Relaxed surfaces of HfCu2I6 (P21/c)

Miller indices refer to the conventional cell with roughly a = 7.0 Å, b = 12.6 Å, c = 7.3 Å, beta = 92.0°. A slab's termination, or an adsorbate's site, needn't be the most stable one. Unless it was free, the lattice is the bulk crystal's, which may come from another functional.

A (100) slab (8 Cu, 4 Hf and 24 I atoms), relaxed in r2SCAN+D4:
36
Lattice="7.3203 0 0 0 12.6064 0 0 0 25.6864" pbc="T T F"
I 6.238 2.016 7.474
I 2.578 4.287 7.474
I 6.006 6.346 7.742
I 2.55 8.337 7.673
I 6.21 10.573 7.673
I 2.346 12.564 7.742
Cu 1.39 2.274 8.48
Cu 5.05 4.03 8.48
Hf 3.657 6.306 9.345
Hf 7.317 12.604 9.345
Cu 2.266 8.58 10.212
Cu 5.926 10.329 10.212
I 4.959 0.037 10.94
I 1.299 6.266 10.94
I 1.109 2.031 11.018
I 4.769 4.272 11.018
I 4.736 8.318 11.207
I 1.075 10.592 11.207
I 6.003 2.015 14.479
I 2.343 4.288 14.479
I 5.779 6.34 14.746
I 2.309 8.334 14.668
I 5.969 10.576 14.668
I 2.119 12.57 14.746
Cu 1.152 2.277 15.474
Cu 4.812 4.026 15.474
Hf 7.081 0.003 16.341
Hf 3.421 6.3 16.341
Cu 2.028 8.577 17.206
Cu 5.688 10.333 17.206
I 4.732 0.043 17.945
I 1.072 6.26 17.945
I 0.868 2.034 18.013
I 4.528 4.269 18.013
I 4.501 8.32 18.212
I 0.84 10.59 18.212

A (302) slab (24 Cu, 12 Hf and 72 I atoms), relaxed in r2SCAN+D4 with the first 54 atoms held:
108
Lattice="12.6064 0 0 0 26.4321 0 0 0 30.8849" pbc="T T F"
I 2.019 3.829 13.299
I 4.284 17.045 13.299
I 10.582 3.949 13.426
I 6.338 4.156 13.401
I 8.327 17.165 13.426
I 12.571 17.372 13.401
Cu 4.027 5.368 13.517
Hf 6.303 7 13.509
Cu 8.58 8.632 13.502
Cu 2.276 18.584 13.517
Hf 0 20.216 13.509
Cu 10.33 21.848 13.502
I 6.268 9.844 13.618
I 2.024 10.051 13.593
I 0.035 23.06 13.618
I 4.279 23.267 13.593
I 10.587 10.171 13.72
I 8.322 23.387 13.72
I 4.284 0.721 15.232
I 2.019 13.937 15.232
I 12.571 1.048 15.334
I 6.338 14.264 15.334
I 8.327 0.841 15.359
Cu 2.276 2.26 15.45
Hf 0 3.892 15.442
Cu 10.33 5.524 15.435
I 10.582 14.057 15.359
Cu 4.027 15.476 15.45
Hf 6.303 17.108 15.442
Cu 8.58 18.74 15.435
I 4.279 6.943 15.526
I 2.024 20.159 15.526
I 0.035 6.736 15.551
I 6.268 19.952 15.551
I 8.322 7.063 15.653
I 10.587 20.279 15.653
I 4.284 10.829 17.165
I 2.019 24.045 17.165
I 8.327 10.949 17.292
I 12.571 11.156 17.267
I 10.582 24.165 17.292
I 6.338 24.372 17.267
Hf 6.303 0.784 17.376
Cu 8.58 2.416 17.368
Cu 2.276 12.368 17.383
Hf 0 14 17.376
Cu 10.33 15.632 17.368
Cu 4.027 25.584 17.383
I 6.268 3.628 17.484
I 2.024 3.835 17.459
I 0.035 16.844 17.484
I 4.279 17.051 17.459
I 10.587 3.955 17.586
I 8.322 17.171 17.586
I 2.172 0.144 7.604
I 10.516 0.252 7.668
I 4.273 23.221 9.416
Hf 0.158 0.086 9.514
I 2.207 10.225 9.522
I 10.577 10.325 9.525
I 12.571 23.708 9.457
I 8.351 23.381 9.578
Cu 2.338 24.839 9.634
I 0.016 3 9.739
Cu 10.539 1.55 9.85
I 4.296 6.89 11.337
I 12.592 7.348 11.36
Hf 0.184 10.163 11.427
I 2.02 20.144 11.356
I 6.346 20.479 11.446
I 8.333 7.049 11.497
Cu 2.35 8.488 11.549
I 10.584 20.269 11.496
Cu 4.034 21.681 11.599
Hf 6.313 23.32 11.566
Cu 8.569 24.975 11.594
I 6.236 26.169 11.574
Cu 10.564 11.648 11.682
I 0.053 13.082 11.651
I 1.996 26.416 11.67
I 10.568 0.072 11.879
I 4.265 20.928 19.006
I 6.356 7.918 19.234
Cu 4.261 9.352 19.203
I 8.299 21.016 19.215
Cu 8.653 12.512 19.336
I 12.54 21.263 19.311
Cu 2.265 22.457 19.291
Hf 0.01 24.112 19.318
Cu 10.337 25.751 19.286
I 0.043 0.521 19.439
I 4.281 0.731 19.389
I 2.029 13.951 19.388
I 8.324 0.856 19.529
Hf 6.488 10.837 19.458
I 6.288 13.651 19.525
I 10.599 14.11 19.548
Cu 4.236 19.45 21.034
I 6.32 18 21.146
Cu 8.641 22.593 21.251
I 2.048 24.051 21.307
I 4.274 10.675 21.36
I 8.51 10.775 21.363
Hf 6.462 20.914 21.371
I 6.268 23.725 21.428
I 10.576 24.211 21.469
I 4.213 20.748 23.217
I 8.476 20.856 23.281

A (101) slab (12 Cu, 6 Hf and 36 I atoms), relaxed in r2SCAN+D4:
54
Lattice="10.2912 0 0 0 12.6064 0 0 0 31.5988" pbc="T T F"
I 0.307 2.13 7.527
I 0.178 10.474 7.623
I 7.383 12.599 9.117
Hf 0 0.139 9.435
Cu 8.787 10.522 9.527
Cu 1.627 2.323 9.853
I 3.266 4.255 9.926
I 2.773 12.559 9.908
I 3.079 8.373 10.081
I 10.245 6.241 11.436
I 9.977 1.996 11.552
Cu 1.12 8.565 11.759
I 9.862 10.571 11.792
Hf 2.747 6.305 12.004
Cu 4.342 4.026 12.383
I 5.567 6.327 12.428
I 5.868 1.998 12.479
I 5.721 10.565 12.591
I 2.37 4.277 13.991
I 2.564 0.013 14.1
I 2.261 8.263 14.146
Cu 3.771 10.309 14.241
Hf 5.375 12.593 14.567
Cu 6.984 2.266 14.896
I 8.555 4.266 14.941
I 8.18 12.557 15.047
I 8.423 8.323 15.058
I 5.025 2.02 16.541
I 5.268 6.254 16.552
Cu 6.464 8.57 16.703
I 4.893 10.569 16.658
Hf 8.073 6.289 17.032
Cu 9.677 4.006 17.358
I 0.896 1.96 17.453
I 0.593 6.316 17.499
I 0.787 10.58 17.608
I 7.727 4.262 19.008
I 7.58 8.301 19.12
I 7.881 0.024 19.171
Cu 9.106 10.329 19.216
Hf 0.41 0.001 19.595
Cu 2.037 2.262 19.84
I 3.587 4.268 19.806
I 3.471 8.299 20.047
I 3.203 12.544 20.163
I 0.078 2.07 21.518
I 0.384 6.256 21.691
Cu 1.53 8.627 21.746
I 10.182 10.558 21.673
Cu 4.661 4.219 22.072
Hf 3.157 6.442 22.164
I 6.065 6.296 22.482
I 2.979 4.171 23.976
I 2.85 8.434 24.072

A (10-1) slab (8 Cu, 4 Hf and 24 I atoms), relaxed in r2SCAN+D4:
36
Lattice="9.9408 0 0 0 12.6064 0 0 0 28.2913" pbc="T T F"
I 5.304 0.046 7.385
Cu 4.83 2.095 8.85
I 2.479 2.084 9.679
I 2.784 10.6 9.818
I 2.872 6.396 10.136
Hf 4.892 12.429 10.248
I 6.703 2.092 10.554
I 6.776 10.45 10.673
Cu 2.462 4.066 11.264
Cu 4.376 10.257 11.852
I 0.024 4.375 12.302
I 0.207 8.367 12.427
I 0.059 0.009 12.617
Hf 2.162 6.327 12.893
I 4.215 0.032 12.971
I 4.05 4.238 13.303
I 4.217 8.352 13.504
Cu 9.85 2.324 13.813
Cu 1.73 8.627 14.478
I 7.363 2.049 14.787
I 7.53 10.541 14.988
I 7.364 6.335 15.32
Hf 9.418 0.024 15.398
I 1.58 6.312 15.674
I 1.431 2.064 15.865
I 1.614 10.678 15.989
Cu 7.203 3.954 16.439
Cu 9.118 10.369 17.027
I 4.804 4.147 17.618
I 4.876 8.396 17.737
Hf 6.687 6.126 18.043
I 8.708 0.093 18.156
I 8.795 4.297 18.473
I 9.101 8.387 18.613
Cu 6.75 8.399 19.441
I 6.276 6.349 20.907
